Relaxed surfaces of ScFeB2 (Pnma)

Miller indices refer to the conventional cell with roughly a = 5.5 Å, b = 4.9 Å, c = 5.9 Å. A slab's termination, or an adsorbate's site, needn't be the most stable one. Unless it was free, the lattice is the bulk crystal's, which may come from another functional.

A (101) slab (24 B, 12 Fe and 12 Sc atoms, net moment 18.9 μB), relaxed in r2SCAN:
48
Lattice="5.0033 0 0 0 8.0772 0 0 0 25.875" pbc="T T F"
Fe 3.753 0.141 7.481
Sc 3.753 5.377 7.543
Sc 1.251 1.418 7.556
B 0.422 3.665 8.241
B 2.08 3.665 8.241
B 0.399 7.356 8.457
B 2.103 7.356 8.457
Fe 3.753 2.576 8.713
Fe 1.251 5.477 8.877
B 2.881 0.678 9.294
B 4.624 0.678 9.294
B 2.904 4.369 9.613
B 4.601 4.369 9.613
Sc 3.753 6.597 10.22
Sc 1.251 2.587 10.312
Fe 1.251 7.982 10.362
Sc 3.753 1.167 11.542
Fe 3.753 3.883 11.485
Sc 1.251 5.245 11.603
B 0.391 7.455 12.225
B 2.111 7.455 12.225
B 0.392 3.082 12.541
B 2.109 3.082 12.541
Fe 1.251 1.184 12.93
Fe 3.753 6.357 12.945
B 2.894 4.459 13.334
B 4.611 4.459 13.334
B 2.893 0.086 13.65
B 4.612 0.086 13.65
Sc 3.753 2.296 14.272
Sc 1.251 6.374 14.333
Fe 1.251 3.658 14.39
Fe 3.753 7.637 15.513
Sc 3.753 4.955 15.563
Sc 1.251 0.945 15.655
B 0.402 3.172 16.262
B 2.099 3.172 16.262
B 0.379 6.863 16.581
B 2.122 6.863 16.581
Fe 3.753 2.064 16.998
Fe 1.251 4.966 17.162
B 2.9 0.185 17.418
B 4.605 0.185 17.418
B 2.923 3.876 17.634
B 4.582 3.876 17.634
Sc 1.251 2.164 18.332
Sc 3.753 6.123 18.319
Fe 1.251 7.4 18.394

A (201) slab (40 B, 20 Fe and 20 Sc atoms, net moment 27.6 μB), relaxed in r2SCAN:
80
Lattice="5.0033 0 0 0 13.0229 0 0 0 26.654" pbc="T T F"
Sc 3.753 3.234 7.51
B 0.429 1.416 7.684
B 2.073 1.416 7.684
Sc 3.753 9.01 7.813
B 2.919 11.291 7.752
B 4.586 11.291 7.752
Fe 3.753 0.199 7.93
Fe 3.753 5.946 8.264
Fe 1.251 10.224 8.434
Sc 1.251 7.092 8.738
Fe 1.251 2.929 8.804
B 0.395 4.811 8.958
B 2.107 4.811 8.958
Sc 1.251 12.709 9.091
B 2.898 1.645 9.183
B 4.607 1.645 9.183
B 0.394 9.064 9.989
B 2.108 9.064 9.989
Sc 3.753 10.998 10.009
B 2.883 5.884 10.17
B 4.622 5.884 10.17
Fe 3.753 7.815 10.283
Sc 3.753 3.557 10.412
Fe 3.753 0.576 10.782
Fe 1.251 4.811 10.947
Sc 1.251 1.805 11.282
Fe 1.251 10.559 11.278
B 0.393 12.477 11.488
B 2.109 12.477 11.488
B 2.894 9.285 11.584
B 4.611 9.285 11.584
Sc 1.251 7.41 11.684
Sc 3.753 5.643 12.448
B 0.39 3.726 12.541
B 2.111 3.726 12.541
B 2.891 0.516 12.688
B 4.614 0.516 12.688
Fe 3.753 2.447 12.896
Sc 3.753 11.192 12.897
Fe 3.753 8.231 13.21
Fe 1.251 12.473 13.444
Fe 1.251 5.233 13.758
Sc 1.251 9.512 13.757
B 0.39 7.165 13.966
B 2.112 7.165 13.966
B 2.892 3.954 14.113
B 4.613 3.954 14.113
Sc 1.251 2.037 14.206
Sc 3.753 0.271 14.97
B 0.393 11.419 15.07
B 2.109 11.419 15.07
B 2.895 8.226 15.166
B 4.61 8.226 15.166
Sc 3.753 5.876 15.372
Fe 3.753 10.144 15.376
Fe 3.753 2.869 15.707
Fe 1.251 7.105 15.872
Sc 1.251 4.123 16.242
Fe 1.251 12.889 16.371
B 0.381 1.796 16.484
B 2.121 1.796 16.484
Sc 1.251 9.705 16.645
B 2.895 11.64 16.665
B 4.61 11.64 16.665
B 0.396 6.036 17.471
B 2.106 6.036 17.471
Sc 3.753 7.995 17.563
B 2.896 2.87 17.696
B 4.609 2.87 17.696
Fe 3.753 4.751 17.85
Sc 3.753 0.589 17.916
Fe 3.753 10.48 18.22
Fe 1.251 1.734 18.39
Fe 1.251 7.482 18.724
Sc 1.251 11.694 18.841
B 0.417 9.412 18.902
B 2.085 9.412 18.902
B 2.931 6.265 18.97
B 4.574 6.265 18.97
Sc 1.251 4.446 19.144

A (112) slab (40 B, 20 Fe and 20 Sc atoms, net moment 26.3 μB), relaxed in r2SCAN:
80
Lattice="7.4491 0 0 -0.7279 9.4734 0 0 0 26.3475" pbc="T T F"
Fe 6.955 6.361 7.928
B 1.93 9.094 7.872
B 3.355 3.591 8.162
Sc 4.163 1.326 8.316
Sc 3.728 5.952 8.327
B 0.732 7.993 8.26
B 0.515 2.531 8.361
B 2.151 2.506 8.57
Fe 1.426 4.379 8.604
Fe 1.217 0.625 8.672
Sc 5.916 3.871 8.731
Sc 5.557 8.553 8.713
B 1.307 6.465 8.896
B 6.781 1.537 8.977
Fe 2.599 8.07 9.275
B 0.083 5.501 9.724
B 5.853 6.138 9.718
Fe 3.418 3.501 10.199
B 7.385 0.589 10.363
B 4.721 5.14 10.527
B 3.873 9.11 10.518
Fe 5.478 1.535 10.647
Sc 0.103 7.778 10.719
Sc 0.473 3.014 10.768
Sc 2.553 0.91 11.042
Sc 2.139 5.699 11.045
Fe 4.576 7.178 11.012
B 5.318 3.588 11.165
B 5.511 9.06 11.157
B 2.717 8.124 11.346
Fe 6.587 5.231 11.54
B 4.183 2.58 11.978
B 2.527 3.206 12.084
Fe 0.107 0.587 12.476
B 3.312 7.155 12.704
B 1.378 2.219 12.874
B 0.485 6.207 12.852
Sc 4.607 0.11 13.007
Sc 4.172 4.883 12.982
Fe 1.432 8.103 13.009
Sc 6.203 2.791 13.341
Fe 1.201 4.271 13.338
Sc 5.91 7.492 13.366
B 1.982 0.682 13.473
B 2.148 6.167 13.496
B 6.77 5.219 13.643
Fe 3.253 2.314 13.872
B 0.105 9.168 14.264
B 6.627 0.321 14.369
Fe 3.494 7.143 14.808
B -0.084 4.25 15.002
B 4.571 3.314 15.19
B 4.764 8.786 15.182
Sc 0.807 1.99 15.306
Fe 5.506 5.196 15.336
Sc 0.493 6.675 15.303
Sc 2.529 4.596 15.629
Sc 2.16 9.36 15.579
Fe 5.332 1.366 15.701
B 6.209 3.264 15.829
B 5.361 7.235 15.821
B 3.425 2.312 15.985
Fe 6.664 8.873 16.149
B 4.228 6.236 16.63
B 2.55 6.873 16.624
Fe 0.034 4.304 17.072
B 4.029 1.363 17.371
B 1.326 5.909 17.451
Sc 4.525 3.821 17.634
Sc 4.166 8.503 17.617
Fe 2.143 2.276 17.676
Fe 1.207 7.995 17.744
B 1.209 0.395 17.778
B 2.846 0.37 17.986
Sc 6.647 1.575 18.031
Sc 6.354 6.422 18.021
B 1.9 4.381 18.087
B 6.726 8.783 18.185
Fe 3.127 6.013 18.419
B 0.703 3.28 18.476

A (011) slab (24 B, 12 Fe and 12 Sc atoms, net moment 15.3 μB), relaxed in r2SCAN:
48
Lattice="5.5187 0 0 0 7.7342 0 0 0 25.6761" pbc="T T F"
Sc 2.778 1.729 7.533
Sc 5.5 5.596 7.533
B 4.936 3.309 7.73
B 3.342 7.176 7.73
B 4.847 2.004 8.759
Fe 1.038 3.216 8.836
B 3.431 5.871 8.759
Fe 1.722 7.083 8.836
B 0.809 1.172 9.158
Fe 3.672 3.833 9.191
B 1.951 5.039 9.158
Fe 4.606 7.7 9.191
B 0.768 0.083 10.516
B 1.991 3.95 10.516
Sc 2.729 1.532 10.613
Sc 0.031 5.399 10.613
Sc 5.486 2.323 11.268
Sc 2.792 6.19 11.268
B 3.516 3.791 11.375
B 4.762 7.658 11.375
Fe 0.989 0.002 12.59
Fe 1.77 3.869 12.59
B 3.521 2.681 12.686
B 4.757 6.548 12.686
B 1.997 1.816 12.99
B 0.762 5.683 12.99
Fe 3.749 0.629 13.086
Fe 4.529 4.496 13.086
B 2.003 0.707 14.301
B 0.756 4.574 14.301
Sc 0.033 2.175 14.408
Sc 2.726 6.042 14.408
Sc 2.79 2.965 15.063
Sc 5.488 6.833 15.063
B 3.528 0.547 15.16
B 4.75 4.414 15.16
Fe 1.847 0.664 16.485
B 4.71 3.326 16.518
Fe 0.912 4.532 16.485
B 3.568 7.193 16.518
Fe 4.481 1.282 16.84
Fe 3.797 5.149 16.84
B 0.672 2.494 16.917
B 2.088 6.361 16.917
B 0.583 1.189 17.946
B 2.177 5.056 17.946
Sc 2.741 2.769 18.143
Sc 0.019 6.636 18.143
